Tetragonal Na2I3BrF2 from first principles

This crystal was built from CsI2F (P4/mmm; itself a constructed crystal) by replacing 25% of the I by Br in an ordered pattern, then replacing Cs by Na.

Our DFT code relaxed the cell in r2SCAN, with our DFT code's soft PAW datasets, plane waves to 500 eV, Gaussian smearing of 0.02 eV. That geometry also served for the hybrid HSE06 (Quantum ESPRESSO). A copy was also relaxed with PBEsol (our DFT code).

Computing times, on virtual CPUs of a shared AMD EPYC server
Method | k-points | One run
r2SCAN (our DFT code) | 4×4×4 | 40 s on 1 CPU
PBEsol (our DFT code) | 4×4×4 | 25 s on 1 CPU
r2SCAN+D3(BJ) (GPAW) | 4×4×4 | not given
HSE06 (Quantum ESPRESSO) | 2×2×2 | not given
HISS (our DFT code) | 3×3×3 | 80 s on 1 CPU
One run is the wall time to compute the 8-atom cell from scratch, at fixed geometry with those k-points, plus any analysis of its bands, orbitals and charges, which differs between methods. Semilocal runs correct the energies, forces and stresses of HISS (our DFT code) for a coarse k-mesh, and a single run's time leaves them out.

An atom moved by 1.2 Å as the cell relaxed, so its bonds may not be those that it was built with. The cell's proportions changed by 52% as it relaxed. A machine-learned potential finds that this structure, once disturbed, distorts and gains at least 112 meV per atom. Spin-orbit coupling is left out of the properties listed below, though the crystal holds I. The formation energy's elemental references include the Br2 molecule and the I2 molecule.

data_Na2I3BrF2
_symmetry_space_group_name_H-M 'I4mm'
_symmetry_Int_Tables_number 107
_cell_length_a 4.913
_cell_length_b 4.913
_cell_length_c 19.217
_cell_angle_alpha 90
_cell_angle_beta 90
_cell_angle_gamma 90
loop_
_atom_site_label
_atom_site_fract_x
_atom_site_fract_y
_atom_site_fract_z
F1 0 0 0.9964
F2 0 0 0.4947
Br1 0 0 0.2338
I1 0 0 0.6369
I2 0 0 0.364
I3 0 0 0.7766
Na1 0 0.5 0.4988

Band gap (eV): r2SCAN gives 1.07, HSE06 gives 1.78, PBEsol gives 0.72
Formation energy (eV/atom): r2SCAN gives −1.372, PBEsol gives −1.298
Volume per atom (Å³): r2SCAN gives 28.99, PBEsol gives 28.00
Bulk modulus (GPa): PBEsol gives 17

In r2SCAN the gap is indirect; the valence edge is mainly I p and Br p; the conduction edge is mainly I p. The hybrid HISS in our DFT code disagrees on the band gap, giving 2.50 eV.

At 0 K, r2SCAN finds almost no stiffness against one strain, though PBEsol finds no imaginary vibration at the zone centre.